Relaxed structures: P-6m2 MoC(10-10) on Fm-3m MgO(100)

1 cell of MoC(10-10) on 1 of MgO(100), with [1-210] along [011]; the film is strained by +4.9% and +1.7% in the plane and −1.9% along its normal. The learned potential PET-MAD placed the film on the substrate, for up to three pairs of terminations. DFT then relaxed up to 6 Å on each side of the interface, with the rest of the substrate held and the rest of the film rigid, and the same atoms of each slab alone.

The interface (5 C, 9 Mg, 5 Mo and 9 O atoms), relaxed in r2SCAN+rVV10:
28
Lattice="2.9591 0 0 0 2.9591 0 0 0 43.2" pbc="T T F"
Mg 2.956 0 6.917
O 1.477 1.479 6.901
Mg 1.477 1.479 9.005
O 2.956 2.958 9.024
O 1.478 1.479 11.117
Mg 2.957 2.959 11.1
O 0 0 13.2
Mg 1.48 1.48 13.2
Mg 0 0 15.292
O 1.48 1.48 15.292
O 0 0 17.384
Mg 1.48 1.48 17.384
Mg 0 0.001 19.486
O 1.48 1.48 19.487
O 0.001 0.002 21.589
Mg 1.48 1.481 21.59
Mg 0.001 0.002 23.695
O 1.481 1.482 23.709
C 0.002 0.004 26.005
Mo 1.482 1.484 26.463
C 1.482 0.006 28.195
Mo 0.003 1.485 28.967
C 0.004 0.005 30.631
Mo 1.481 1.487 31.45
C 1.481 0.006 33.109
Mo 0.002 1.489 33.928
C 0.002 0.002 35.678
Mo 1.48 1.486 36.29

The strained slab of P-6m2 MoC(10-10) alone (5 C and 5 Mo atoms), relaxed in r2SCAN+rVV10:
10
Lattice="2.9591 0 0 0 2.9591 0 0 0 24" pbc="T T F"
C 0.013 0.033 6.828
Mo 1.492 1.513 7.351
C 1.492 0.035 9.049
Mo 0.013 1.514 9.834
C 0.013 0.033 11.491
Mo 1.491 1.515 12.31
C 1.491 0.034 13.97
Mo 0.012 1.517 14.788
C 0.012 0.031 16.539
Mo 1.489 1.514 17.151
